Relaxed structures from a DFT study of these cases:
- tetrakis(dimethylamido)hafnium adsorbed on amorphous Si3N4 with 4.3 F and 4.3 NH per nm²
- the reaction Hf(NMe2)4 → Hf(NMe2)3* + NMe2* (opening one of the surface's Si-N bonds; Hf(NMe2)4 = tetrakis(dimethylamido)hafnium) on amorphous Si3N4 with 4.3 F and 4.3 NH per nm²
- the reaction N-H* + Hf(NMe2)4 → N-Hf(NMe2)3* + HNMe2 (Hf(NMe2)4 = tetrakis(dimethylamido)hafnium) on amorphous Si3N4 with 4.3 F and 4.3 NH per nm²
- the reaction F* + Hf(NMe2)4 → NMe2* + HfF(NMe2)3 (Hf(NMe2)4 = tetrakis(dimethylamido)hafnium) on amorphous Si3N4 with 4.3 F and 4.3 NH per nm²

They can include metastable forms and reference structures, such as a clean host or a free molecule. Learned potentials proposed many of the starting structures, and made any amorphous part.

A slab (C8F5H42HfN45Si31), relaxed in r2SCAN+rVV10 with the first 39 atoms held:
132
Lattice="10.7284 0 0 0.5929 10.8538 0 0 0 30" pbc="T T F"
H 2.188 4.547 6
H 5.754 2.33 6.18
H 10.494 4.26 6.169
H 3.997 7.335 6.398
H 6.981 8.052 6.418
H 3.483 2.948 6.589
H 6.258 10.457 6.727
H 5.228 4.858 6.786
Si 1.007 4.578 6.898
H 1.956 8.568 7.009
H 10.335 1.802 7.178
N 3.734 6.919 7.282
Si 5.192 1.868 7.478
N 3.711 2.662 7.536
N 8.811 6.255 7.483
H 2.967 10.382 7.474
N 5.474 0.144 7.553
H 8.732 0.884 7.606
H 11.187 8.916 7.608
N 0.959 6.191 7.706
Si 7.428 7.49 7.714
N 8.138 0.096 7.828
Si 4.791 5.75 7.882
Si 2.231 7.385 7.867
N 10.335 8.554 8.019
N 1.193 3.546 8.276
Si 10.277 6.88 8.401
N 3.258 10.443 8.433
Si 10.619 2.415 8.501
N 6.178 6.616 8.522
Si 6.696 0.455 8.708
N 6.376 2.136 8.84
Si 2.89 3.427 8.774
Si 9.291 9.658 8.783
Si 8.696 4.95 8.914
N 7.897 8.588 8.904
N 9.094 3.269 8.985
N 3.942 4.813 9.137
N 2.371 7.853 9.543
Si 2.25 0.8 9.613
N 0.531 1.134 9.585
Si 3.472 9.27 9.645
Si 7.491 3.037 9.815
N 9.787 5.965 9.787
N 7.272 4.747 9.889
N 3.076 2.272 10
N 4.971 8.636 10.001
Si 6.624 8.929 10.02
Si 6.415 6.206 10.213
N 9.7 10.445 10.333
N 7.126 10.534 10.342
Si 3.923 5.096 10.826
N 3.384 10.57 10.807
Si 10.569 0.21 10.962
Si 1.973 7.098 11.109
N 7.013 7.615 11.101
N 5.01 6.288 11.237
N 2.298 5.352 11.28
N 7.767 2.45 11.418
Si 10.02 5.765 11.447
Si 8.448 10.294 11.505
Si 3.636 2.46 11.628
N 4.641 3.797 11.643
Si 4.707 7.95 11.639
N 11.104 7.066 11.712
N 10.485 4.124 11.819
N 1 9.718 11.867
N 4.706 1.257 12.21
Si 9.402 2.764 12.216
N 3.041 7.988 12.152
N 10.447 1.386 12.266
Si 1.418 4.259 12.323
Si 4.282 10.715 12.282
Si 10.652 8.558 12.441
N 8.966 8.845 12.382
Si 6.421 1.719 12.453
N 8.709 6.027 12.525
Si 7.927 7.512 12.513
N 2.188 2.734 12.566
H 4.977 4.087 12.555
N 5.178 9.291 12.649
N 7.265 0.302 12.853
H 6.083 9.464 13.059
Si 1.24 1.423 13.203
Si 2.253 9.209 13.247
N 2.279 0.045 13.336
H 8.598 5.375 13.29
F 6.309 2.713 13.696
F 8.952 3.079 13.717
H 7.579 0.062 13.781
F 1.368 4.974 13.765
F 7.044 7.578 13.846
N 0.754 8.475 13.983
H 0.885 7.483 14.217
H 4.543 7.265 14.531
H 10.087 10.559 14.52
H 2.877 6.665 14.598
F 0.773 1.83 14.671
C 3.579 7.371 15.044
N 3.091 8.762 14.958
H 5.049 9.604 15.002
H 9.66 5.74 15.536
C 9.696 10.748 15.52
C 4.121 9.621 15.578
H 8.636 10.428 15.552
H 3.772 10.648 15.646
H 9.12 0.982 15.678
H 9.271 7.43 15.933
H 3.745 7.095 16.094
H 1.023 4.786 16.229
C 9.779 6.531 16.292
Hf 1.214 8.662 16.306
N 0.459 6.796 16.539
N 10.463 10.048 16.521
H 4.336 9.25 16.583
C 1.146 5.591 16.963
H 2.218 5.766 17.083
H 9.263 6.194 17.202
H 1.614 0.262 17.58
C 9.971 10.403 17.844
H 0.759 5.231 17.927
H 8.905 10.15 17.946
H 9.473 0.629 18.029
N 2.201 9.061 18.049
C 2.565 10.431 18.356
H 3.655 10.561 18.44
H 10.519 9.871 18.622
H 2.311 7.141 18.893
C 2.639 8.162 19.093
H 3.736 8.153 19.197
H 2.123 10.754 19.31
H 2.229 8.456 20.071

A slab (C8F5H42HfN45Si31), relaxed in r2SCAN+rVV10 with the first 39 atoms held:
132
Lattice="10.7284 0 0 0.5929 10.8538 0 0 0 30" pbc="T T F"
H 2.188 4.547 6
H 5.754 2.33 6.18
H 10.494 4.26 6.169
H 3.997 7.335 6.398
H 6.981 8.052 6.418
H 3.483 2.948 6.589
H 6.258 10.457 6.727
H 5.228 4.858 6.786
Si 1.007 4.578 6.898
H 1.956 8.568 7.009
H 10.335 1.802 7.178
N 3.734 6.919 7.282
Si 5.192 1.868 7.478
N 3.711 2.662 7.536
N 8.811 6.255 7.483
H 2.967 10.382 7.474
N 5.474 0.144 7.553
H 8.732 0.884 7.606
H 11.187 8.916 7.608
N 0.959 6.191 7.706
Si 7.428 7.49 7.714
N 8.138 0.096 7.828
Si 4.791 5.75 7.882
Si 2.231 7.385 7.867
N 10.335 8.554 8.019
N 1.193 3.546 8.276
Si 10.277 6.88 8.401
N 3.258 10.443 8.433
Si 10.619 2.415 8.501
N 6.178 6.616 8.522
Si 6.696 0.455 8.708
N 6.376 2.136 8.84
Si 2.89 3.427 8.774
Si 9.291 9.658 8.783
Si 8.696 4.95 8.914
N 7.897 8.588 8.904
N 9.094 3.269 8.985
N 3.942 4.813 9.137
N 2.371 7.853 9.543
Si 2.256 0.8 9.617
N 0.536 1.133 9.585
Si 3.477 9.269 9.641
Si 7.492 3.036 9.812
N 9.789 5.962 9.787
N 7.271 4.743 9.886
N 3.079 2.273 10.004
N 4.973 8.634 10.012
Si 6.631 8.924 10.033
Si 6.419 6.203 10.21
N 9.699 10.448 10.337
N 7.127 10.534 10.34
Si 3.92 5.101 10.825
N 3.403 10.568 10.806
Si 10.567 0.217 10.962
Si 1.956 7.095 11.104
N 7.049 7.591 11.077
N 5.012 6.291 11.237
N 2.291 5.353 11.273
N 7.772 2.453 11.415
Si 10.011 5.767 11.45
Si 8.442 10.314 11.512
Si 3.642 2.466 11.633
N 4.639 3.807 11.642
Si 4.674 7.942 11.631
N 11.089 7.076 11.707
N 10.483 4.128 11.824
N 0.999 9.724 11.868
N 4.718 1.269 12.22
Si 9.405 2.763 12.221
N 3.022 7.974 12.157
N 10.459 1.392 12.265
Si 1.416 4.263 12.322
Si 4.311 10.719 12.275
Si 10.639 8.568 12.441
N 8.951 8.861 12.397
Si 6.436 1.739 12.466
N 8.71 6.034 12.54
Si 7.921 7.517 12.509
N 2.194 2.741 12.57
H 4.981 4.096 12.552
N 5.225 9.291 12.59
N 7.336 0.365 12.865
Si 1.252 1.425 13.2
Si 2.246 9.22 13.23
N 2.297 0.045 13.326
H 8.606 5.385 13.307
H 5.804 9.23 13.41
F 6.302 2.753 13.69
F 8.956 3.083 13.722
F 1.374 4.985 13.762
F 7.024 7.579 13.84
H 8.015 10.798 13.776
N 0.752 8.48 13.979
H 0.89 7.486 14.199
H 10.06 10.562 14.521
H 2.903 6.679 14.605
H 4.563 7.285 14.555
F 0.787 1.816 14.673
N 3.089 8.777 14.956
H 5.013 9.724 15.035
C 3.593 7.394 15.056
H 9.635 5.742 15.532
C 9.676 10.742 15.524
C 4.076 9.663 15.598
H 8.619 10.412 15.56
H 9.089 0.974 15.686
H 3.682 10.672 15.692
H 9.257 7.433 15.932
H 3.75 7.123 16.11
H 0.978 4.769 16.217
C 9.763 6.531 16.288
Hf 1.197 8.656 16.297
N 0.446 6.788 16.527
N 10.451 10.044 16.52
H 4.315 9.277 16.591
C 1.127 5.577 16.944
H 2.203 5.739 17.038
H 9.25 6.196 17.201
H 1.541 0.267 17.645
C 9.958 10.383 17.847
H 0.757 5.225 17.918
H 8.893 10.123 17.947
H 9.455 0.608 18.043
N 2.198 9.05 18.036
C 2.534 10.418 18.382
H 3.622 10.576 18.438
H 10.509 9.846 18.62
H 2.398 7.107 18.811
C 2.703 8.131 19.032
H 3.803 8.154 19.094
H 2.116 10.693 19.362
H 2.322 8.381 20.033

A slab (C8F5H42HfN45Si31), relaxed in r2SCAN+rVV10 with the first 39 atoms held:
132
Lattice="10.7284 0 0 0.5929 10.8538 0 0 0 30" pbc="T T F"
H 2.188 4.547 6
H 5.754 2.33 6.18
H 10.494 4.26 6.169
H 3.997 7.335 6.398
H 6.981 8.052 6.418
H 3.483 2.948 6.589
H 6.258 10.457 6.727
H 5.228 4.858 6.786
Si 1.007 4.578 6.898
H 1.956 8.568 7.009
H 10.335 1.802 7.178
N 3.734 6.919 7.282
Si 5.192 1.868 7.478
N 3.711 2.662 7.536
N 8.811 6.255 7.483
H 2.967 10.382 7.474
N 5.474 0.144 7.553
H 8.732 0.884 7.606
H 11.187 8.916 7.608
N 0.959 6.191 7.706
Si 7.428 7.49 7.714
N 8.138 0.096 7.828
Si 4.791 5.75 7.882
Si 2.231 7.385 7.867
N 10.335 8.554 8.019
N 1.193 3.546 8.276
Si 10.277 6.88 8.401
N 3.258 10.443 8.433
Si 10.619 2.415 8.501
N 6.178 6.616 8.522
Si 6.696 0.455 8.708
N 6.376 2.136 8.84
Si 2.89 3.427 8.774
Si 9.291 9.658 8.783
Si 8.696 4.95 8.914
N 7.897 8.588 8.904
N 9.094 3.269 8.985
N 3.942 4.813 9.137
N 2.371 7.853 9.543
Si 2.253 0.8 9.616
N 0.533 1.13 9.587
Si 3.476 9.27 9.641
Si 7.493 3.036 9.812
N 9.792 5.958 9.784
N 7.27 4.742 9.884
N 3.08 2.271 10.001
N 4.973 8.641 10.02
Si 6.634 8.924 10.036
Si 6.421 6.204 10.21
N 9.702 10.435 10.346
N 7.132 10.534 10.343
Si 3.921 5.105 10.825
N 3.396 10.567 10.807
Si 10.567 0.213 10.971
Si 1.952 7.096 11.105
N 7.06 7.588 11.067
N 5.012 6.297 11.237
N 2.292 5.357 11.275
N 7.775 2.448 11.413
Si 10.008 5.764 11.446
Si 8.444 10.31 11.521
Si 3.646 2.468 11.628
N 4.643 3.81 11.637
Si 4.664 7.946 11.632
N 11.082 7.077 11.704
N 10.486 4.129 11.827
N 0.988 9.725 11.898
N 4.721 1.268 12.215
Si 9.408 2.764 12.222
N 3.015 7.978 12.159
N 10.464 1.395 12.266
Si 1.42 4.266 12.327
Si 4.311 10.72 12.273
N 8.944 8.857 12.422
Si 6.439 1.739 12.465
H 4.986 4.095 12.547
N 8.694 6.021 12.52
Si 7.912 7.509 12.506
Si 10.634 8.559 12.46
N 2.201 2.745 12.563
N 5.237 9.292 12.589
N 7.353 0.376 12.874
Si 1.258 1.432 13.197
Si 2.24 9.225 13.237
N 2.299 0.05 13.323
H 8.607 5.383 13.299
H 5.681 9.183 13.486
F 6.299 2.758 13.685
F 8.954 3.084 13.721
F 1.378 4.987 13.767
F 7.006 7.553 13.831
H 7.966 10.772 13.771
N 0.765 8.434 13.993
H 0.925 7.434 14.161
H 2.993 6.704 14.525
H 4.633 7.355 14.54
F 0.795 1.862 14.658
C 3.651 7.416 15.024
N 3.093 8.783 14.958
H 4.915 9.933 15.025
H 9.449 9.918 14.984
H 9.158 0.804 15.146
H 9.604 5.809 15.207
H 9.228 7.546 15.281
C 4.009 9.737 15.609
C 9.666 10.715 15.701
H 3.514 10.695 15.755
C 9.567 6.689 15.869
H 3.779 7.095 16.062
Hf 1.192 8.679 16.279
N 10.887 10.42 16.423
H 8.804 10.804 16.383
N 10.858 6.942 16.47
H 0.665 4.903 16.578
H 8.796 6.488 16.628
H 4.325 9.351 16.577
H 10.663 1.585 16.898
C 0.566 5.783 17.229
C 10.589 0.609 17.39
H 1.535 5.97 17.695
H 0.811 0.414 17.893
H 4.302 7.886 17.894
H 10.576 5.525 18.021
N 2.29 8.501 17.999
H 9.805 0.68 18.16
C 3.525 8.103 18.625
H 11.016 8.927 18.586
C 1.262 8.664 19.024
H 3.388 7.196 19.234
H 3.912 8.883 19.299
H 1.111 7.737 19.596
H 1.514 9.469 19.729

A slab (C8F5H42HfN45Si31), relaxed in r2SCAN+rVV10 with the first 39 atoms held:
132
Lattice="10.7284 0 0 0.5929 10.8538 0 0 0 30" pbc="T T F"
H 2.188 4.547 6
H 5.754 2.33 6.18
H 10.494 4.26 6.169
H 3.997 7.335 6.398
H 6.981 8.052 6.418
H 3.483 2.948 6.589
H 6.258 10.457 6.727
H 5.228 4.858 6.786
Si 1.007 4.578 6.898
H 1.956 8.568 7.009
H 10.335 1.802 7.178
N 3.734 6.919 7.282
Si 5.192 1.868 7.478
N 3.711 2.662 7.536
N 8.811 6.255 7.483
H 2.967 10.382 7.474
N 5.474 0.144 7.553
H 8.732 0.884 7.606
H 11.187 8.916 7.608
N 0.959 6.191 7.706
Si 7.428 7.49 7.714
N 8.138 0.096 7.828
Si 4.791 5.75 7.882
Si 2.231 7.385 7.867
N 10.335 8.554 8.019
N 1.193 3.546 8.276
Si 10.277 6.88 8.401
N 3.258 10.443 8.433
Si 10.619 2.415 8.501
N 6.178 6.616 8.522
Si 6.696 0.455 8.708
N 6.376 2.136 8.84
Si 2.89 3.427 8.774
Si 9.291 9.658 8.783
Si 8.696 4.95 8.914
N 7.897 8.588 8.904
N 9.094 3.269 8.985
N 3.942 4.813 9.137
N 2.371 7.853 9.543
Si 2.266 0.799 9.619
N 0.542 1.139 9.562
Si 3.481 9.264 9.641
Si 7.497 3.031 9.816
N 9.798 5.955 9.789
N 7.269 4.738 9.883
N 3.082 2.27 10.004
N 4.981 8.647 10.042
Si 6.641 8.919 10.036
Si 6.418 6.197 10.212
N 7.102 10.531 10.345
N 9.642 10.516 10.316
Si 3.922 5.098 10.827
N 3.423 10.567 10.813
Si 10.524 0.256 10.894
Si 1.951 7.07 11.107
N 7.061 7.578 11.064
N 5.007 6.296 11.242
N 2.294 5.34 11.283
N 7.793 2.439 11.415
Si 10.021 5.747 11.454
Si 8.423 10.343 11.524
Si 3.656 2.454 11.634
N 4.64 3.803 11.637
Si 4.681 7.949 11.645
N 0.956 9.681 11.627
N 11.093 7.054 11.743
N 10.497 4.108 11.838
N 3.017 7.997 12.139
N 4.744 1.265 12.222
Si 9.422 2.74 12.235
N 10.482 1.359 12.257
Si 4.376 10.699 12.275
Si 1.43 4.244 12.35
Si 10.636 8.567 12.444
N 8.957 8.866 12.375
Si 6.464 1.742 12.481
H 5 4.087 12.541
N 8.697 6.012 12.512
Si 7.943 7.513 12.479
N 2.208 2.71 12.575
N 5.253 9.255 12.662
N 7.366 0.382 12.902
Si 2.128 9.361 12.861
Si 1.27 1.397 13.212
N 2.925 10.842 13.317
H 8.697 5.457 13.359
F 6.304 2.826 13.644
F 8.974 3.028 13.737
H 5.31 9.06 13.671
F 1.405 4.941 13.789
F 7.055 7.554 13.83
H 7.856 10.696 13.771
N 0.866 8.77 13.882
H 3.823 6.934 14.435
H 0.978 8.058 14.591
F 0.794 1.774 14.674
H 5.357 6.157 14.849
H 8.935 0.478 15.103
H 7.608 5.319 15.132
C 4.562 6.798 15.241
H 9.378 5.186 15.286
H 6.711 1.392 15.445
H 3.285 9.18 15.571
H 9.881 9.69 15.631
N 5.089 8.063 15.725
C 8.456 5.506 15.798
N 7.844 10.222 15.769
C 9.26 10.563 15.84
H 5.367 0.324 15.869
H 4.053 6.239 16.041
C 6.424 0.533 16.062
N 8.517 6.892 16.203
Hf 7.081 8.362 16.207
C 4.028 8.858 16.317
H 10.589 6.899 16.642
H 8.339 4.828 16.658
H 8.943 0.107 16.828
H 4.429 9.759 16.786
H 6.518 0.848 17.111
C 9.619 7.106 17.123
H 3.486 8.296 17.093
H 9.648 8.142 17.474
H 9.55 6.46 18.01
N 6.82 8.667 18.203
H 5.388 7.128 18.308
H 8.243 10.181 18.492
C 5.955 7.792 18.968
C 7.586 9.53 19.071
H 5.227 8.362 19.565
H 6.525 7.161 19.667
H 6.935 10.172 19.683
H 8.215 8.956 19.769

A slab (C8F5H42HfN45Si31), relaxed in r2SCAN+rVV10 with the first 39 atoms held:
132
Lattice="10.7284 0 0 0.5929 10.8538 0 0 0 30" pbc="T T F"
H 2.188 4.547 6
H 5.754 2.33 6.18
H 10.494 4.26 6.169
H 3.997 7.335 6.398
H 6.981 8.052 6.418
H 3.483 2.948 6.589
H 6.258 10.457 6.727
H 5.228 4.858 6.786
Si 1.007 4.578 6.898
H 1.956 8.568 7.009
H 10.335 1.802 7.178
N 3.734 6.919 7.282
Si 5.192 1.868 7.478
N 3.711 2.662 7.536
N 8.811 6.255 7.483
H 2.967 10.382 7.474
N 5.474 0.144 7.553
H 8.732 0.884 7.606
H 11.187 8.916 7.608
N 0.959 6.191 7.706
Si 7.428 7.49 7.714
N 8.138 0.096 7.828
Si 4.791 5.75 7.882
Si 2.231 7.385 7.867
N 10.335 8.554 8.019
N 1.193 3.546 8.276
Si 10.277 6.88 8.401
N 3.258 10.443 8.433
Si 10.619 2.415 8.501
N 6.178 6.616 8.522
Si 6.696 0.455 8.708
N 6.376 2.136 8.84
Si 2.89 3.427 8.774
Si 9.291 9.658 8.783
Si 8.696 4.95 8.914
N 7.897 8.588 8.904
N 9.094 3.269 8.985
N 3.942 4.813 9.137
N 2.371 7.853 9.543
Si 2.266 0.799 9.618
N 0.541 1.137 9.561
Si 3.483 9.263 9.639
Si 7.497 3.031 9.815
N 9.796 5.958 9.79
N 7.269 4.738 9.885
N 3.084 2.27 10.004
N 4.98 8.643 10.037
Si 6.64 8.917 10.036
Si 6.419 6.198 10.211
N 7.102 10.532 10.345
N 9.64 10.509 10.318
Si 3.923 5.099 10.827
N 3.423 10.566 10.81
Si 10.521 0.253 10.892
Si 1.955 7.071 11.109
N 7.059 7.577 11.064
N 5.008 6.294 11.241
N 2.295 5.341 11.281
N 7.793 2.44 11.414
Si 10.02 5.75 11.458
Si 8.42 10.33 11.526
Si 3.656 2.457 11.634
N 4.641 3.805 11.639
Si 4.69 7.948 11.645
N 0.956 9.679 11.623
N 11.097 7.055 11.744
N 10.497 4.108 11.828
N 3.025 7.995 12.146
N 4.744 1.271 12.226
Si 9.421 2.743 12.228
N 10.476 1.357 12.255
Si 1.428 4.244 12.344
Si 4.375 10.707 12.269
Si 10.633 8.566 12.441
N 8.952 8.855 12.378
Si 6.467 1.737 12.482
H 5.004 4.089 12.542
N 8.711 6.02 12.531
Si 7.92 7.507 12.5
N 2.204 2.709 12.569
N 5.267 9.272 12.633
N 7.365 0.374 12.9
Si 2.13 9.361 12.856
Si 1.265 1.397 13.202
H 8.618 5.391 13.316
N 2.922 10.846 13.31
H 5.422 9.145 13.632
F 6.33 2.811 13.652
F 8.98 3.055 13.729
F 1.404 4.933 13.786
F 7.021 7.527 13.818
H 7.891 10.728 13.791
N 0.863 8.782 13.881
H 0.973 8.083 14.602
F 0.793 1.767 14.67
H 4.275 3.116 15.016
H 3.917 7.719 14.991
H 9.927 10.785 15.005
H 3.27 1.722 15.43
H 9.059 8.46 15.374
H 8.341 1.3 15.505
H 5.578 7.463 15.538
C 8.643 0.289 15.779
C 3.997 2.43 15.828
C 4.625 7.911 15.815
H 2.747 9.956 15.832
N 8.079 10.267 15.904
H 6.577 3.279 16.047
N 4.772 9.322 16.091
C 8.502 8.908 16.209
N 5.153 1.736 16.349
H 7.64 8.255 16.392
H 3.498 3.029 16.604
C 3.524 9.881 16.603
H 9.214 0.338 16.72
H 4.234 7.371 16.691
Hf 6.208 10.655 16.677
C 6.164 2.652 16.847
H 3.079 0.049 16.983
H 9.149 8.871 17.099
H 7.004 2.105 17.296
H 3.135 9.285 17.441
H 5.758 3.314 17.626
H 6.295 8.299 18.452
N 6.336 10.392 18.698
C 6.357 9.05 19.245
H 5.745 1.539 19.334
C 5.797 0.53 19.747
H 7.277 8.854 19.817
H 5.508 8.876 19.924
H 6.722 0.454 20.338
H 4.957 0.417 20.45

A slab (C8F5H42HfN45Si31), relaxed in r2SCAN+rVV10 with the first 39 atoms held:
132
Lattice="10.7284 0 0 0.5929 10.8538 0 0 0 30" pbc="T T F"
H 2.188 4.547 6
H 5.754 2.33 6.18
H 10.494 4.26 6.169
H 3.997 7.335 6.398
H 6.981 8.052 6.418
H 3.483 2.948 6.589
H 6.258 10.457 6.727
H 5.228 4.858 6.786
Si 1.007 4.578 6.898
H 1.956 8.568 7.009
H 10.335 1.802 7.178
N 3.734 6.919 7.282
Si 5.192 1.868 7.478
N 3.711 2.662 7.536
N 8.811 6.255 7.483
H 2.967 10.382 7.474
N 5.474 0.144 7.553
H 8.732 0.884 7.606
H 11.187 8.916 7.608
N 0.959 6.191 7.706
Si 7.428 7.49 7.714
N 8.138 0.096 7.828
Si 4.791 5.75 7.882
Si 2.231 7.385 7.867
N 10.335 8.554 8.019
N 1.193 3.546 8.276
Si 10.277 6.88 8.401
N 3.258 10.443 8.433
Si 10.619 2.415 8.501
N 6.178 6.616 8.522
Si 6.696 0.455 8.708
N 6.376 2.136 8.84
Si 2.89 3.427 8.774
Si 9.291 9.658 8.783
Si 8.696 4.95 8.914
N 7.897 8.588 8.904
N 9.094 3.269 8.985
N 3.942 4.813 9.137
N 2.371 7.853 9.543
Si 2.266 0.799 9.619
N 0.542 1.138 9.561
Si 3.481 9.265 9.641
Si 7.498 3.03 9.816
N 9.798 5.955 9.788
N 7.268 4.738 9.883
N 3.083 2.27 10.004
N 4.98 8.647 10.043
Si 6.64 8.918 10.035
Si 6.417 6.196 10.212
N 7.102 10.531 10.345
N 9.642 10.515 10.315
Si 3.922 5.099 10.828
N 3.422 10.567 10.814
Si 10.525 0.256 10.894
Si 1.95 7.071 11.108
N 7.062 7.577 11.061
N 5.006 6.296 11.242
N 2.294 5.34 11.283
N 7.794 2.438 11.414
Si 10.021 5.747 11.453
Si 8.423 10.344 11.523
Si 3.656 2.453 11.634
N 4.64 3.803 11.638
Si 4.679 7.949 11.646
N 0.956 9.681 11.627
N 11.092 7.055 11.744
N 10.497 4.108 11.838
N 3.016 7.996 12.142
N 4.744 1.265 12.223
Si 9.422 2.739 12.235
N 10.483 1.358 12.257
Si 4.376 10.698 12.276
Si 1.431 4.243 12.351
Si 10.634 8.568 12.444
N 8.955 8.867 12.373
Si 6.465 1.742 12.48
H 4.997 4.087 12.543
N 8.696 6.011 12.511
Si 7.944 7.512 12.476
N 2.209 2.709 12.576
N 5.252 9.254 12.664
N 7.368 0.383 12.902
Si 2.126 9.361 12.864
Si 1.27 1.396 13.213
N 2.925 10.841 13.319
H 8.702 5.461 13.361
F 6.307 2.828 13.641
F 8.975 3.027 13.737
H 5.294 9.051 13.673
F 1.405 4.94 13.789
F 7.053 7.551 13.826
H 7.846 10.689 13.763
N 0.86 8.774 13.884
H 3.789 6.873 14.436
H 0.966 8.07 14.601
F 0.794 1.774 14.674
H 5.366 6.139 14.759
H 7.61 5.296 15.13
H 8.843 0.541 15.166
C 4.567 6.74 15.204
H 9.383 5.175 15.271
H 6.563 1.347 15.404
H 3.218 9.047 15.632
N 5.072 8.01 15.701
H 9.842 9.762 15.687
H 5.262 0.223 15.811
C 8.462 5.489 15.789
N 7.782 10.209 15.774
C 9.181 10.607 15.888
C 6.303 0.484 16.027
H 4.113 6.14 16.009
N 8.516 6.876 16.193
Hf 7.064 8.331 16.195
C 4.003 8.752 16.346
H 10.591 6.899 16.621
H 8.357 4.81 16.65
H 4.381 9.665 16.808
H 8.82 0.15 16.888
H 6.354 0.823 17.072
C 9.622 7.099 17.106
H 3.516 8.159 17.136
H 9.642 8.135 17.459
H 9.563 6.451 17.994
H 5.61 6.877 18.225
N 6.812 8.605 18.193
H 8.018 10.284 18.539
C 6.07 7.591 18.916
C 7.448 9.536 19.093
H 5.261 8.03 19.519
H 6.715 7.02 19.602
H 6.711 10.068 19.715
H 8.143 9.031 19.783

A slab (C8F5H42HfN45Si31), relaxed in r2SCAN+rVV10 with the first 39 atoms held:
132
Lattice="10.7284 0 0 0.5929 10.8538 0 0 0 30" pbc="T T F"
H 2.188 4.547 6
H 5.754 2.33 6.18
H 10.494 4.26 6.169
H 3.997 7.335 6.398
H 6.981 8.052 6.418
H 3.483 2.948 6.589
H 6.258 10.457 6.727
H 5.228 4.858 6.786
Si 1.007 4.578 6.898
H 1.956 8.568 7.009
H 10.335 1.802 7.178
N 3.734 6.919 7.282
Si 5.192 1.868 7.478
N 3.711 2.662 7.536
N 8.811 6.255 7.483
H 2.967 10.382 7.474
N 5.474 0.144 7.553
H 8.732 0.884 7.606
H 11.187 8.916 7.608
N 0.959 6.191 7.706
Si 7.428 7.49 7.714
N 8.138 0.096 7.828
Si 4.791 5.75 7.882
Si 2.231 7.385 7.867
N 10.335 8.554 8.019
N 1.193 3.546 8.275
Si 10.277 6.88 8.401
N 3.258 10.443 8.433
Si 10.619 2.415 8.501
N 6.178 6.616 8.522
Si 6.696 0.455 8.708
N 6.376 2.136 8.839
Si 2.89 3.427 8.774
Si 9.291 9.658 8.783
Si 8.696 4.95 8.914
N 7.897 8.588 8.904
N 9.094 3.269 8.985
N 3.942 4.813 9.137
N 2.371 7.853 9.543
Si 2.223 0.802 9.612
N 0.512 1.11 9.604
Si 3.461 9.27 9.635
Si 7.499 3.034 9.807
N 9.797 5.973 9.796
N 7.263 4.737 9.87
N 3.068 2.268 10
N 4.975 8.693 10.015
Si 6.639 8.927 10.02
Si 6.403 6.19 10.2
N 7.153 10.533 10.33
N 9.747 10.374 10.377
Si 3.896 5.128 10.82
N 3.324 10.555 10.816
N 7.012 7.581 11.041
Si 10.577 0.16 11.063
Si 1.92 7.124 11.128
N 4.987 6.316 11.215
N 2.277 5.393 11.29
N 7.809 2.447 11.401
Si 9.998 5.781 11.467
Si 8.443 10.291 11.521
Si 3.664 2.492 11.614
N 4.643 3.842 11.62
Si 4.692 7.969 11.609
N 10.49 4.142 11.834
N 11.074 7.091 11.807
N 4.775 1.291 12.138
N 3.024 8.04 12.095
Si 9.437 2.765 12.215
Si 4.373 10.755 12.222
N 10.521 1.411 12.272
Si 1.419 4.293 12.344
N 0.858 9.683 12.252
N 8.833 8.835 12.388
Si 6.492 1.738 12.451
H 4.992 4.121 12.53
N 8.627 5.992 12.479
Si 7.833 7.481 12.491
N 2.234 2.788 12.572
N 5.252 9.31 12.592
Si 10.473 8.448 12.731
N 7.405 0.386 12.875
Si 2.347 9.34 13.11
Si 1.315 1.47 13.203
N 2.405 0.124 13.288
H 8.62 5.422 13.315
H 5.471 9.178 13.572
F 6.309 2.767 13.66
F 8.976 3.05 13.718
H 7.952 10.707 13.743
F 1.355 4.966 13.797
F 6.881 7.47 13.783
H 3.061 6.74 14.156
N 10.418 8.051 14.394
F 0.835 1.825 14.679
H 0.473 7.464 14.67
N 2.587 8.72 14.682
C 2.914 7.355 15.039
H 5.559 0.119 15.162
H 7.553 4.997 15.222
H 7.798 1.283 15.313
H 9.313 5.261 15.306
H 3.835 7.338 15.639
H 2.161 10.564 15.615
H 2.131 6.888 15.655
H 6.043 9.295 15.738
N 7.982 10.099 15.793
H 9.177 0.374 15.902
C 8.378 5.347 15.864
C 2.375 9.529 15.871
C 6.546 10.254 15.9
C 8.094 0.504 16.026
Hf 9.161 8.427 15.997
N 8.179 6.7 16.319
H 1.541 9.134 16.461
H 3.277 9.518 16.497
H 6.079 6.628 16.627
H 8.439 4.643 16.708
H 6.241 10.628 16.889
H 7.911 0.895 17.037
C 7.015 6.844 17.166
H 10.634 6.481 17.616
H 6.937 7.869 17.555
N 10.283 8.559 17.694
H 7.061 6.177 18.039
H 10.166 10.616 18.127
C 10.889 7.352 18.226
H 1.258 7.433 18.254
C 10.618 9.702 18.514
H 0.977 9.864 18.564
H 10.55 7.149 19.252
H 10.265 9.567 19.547
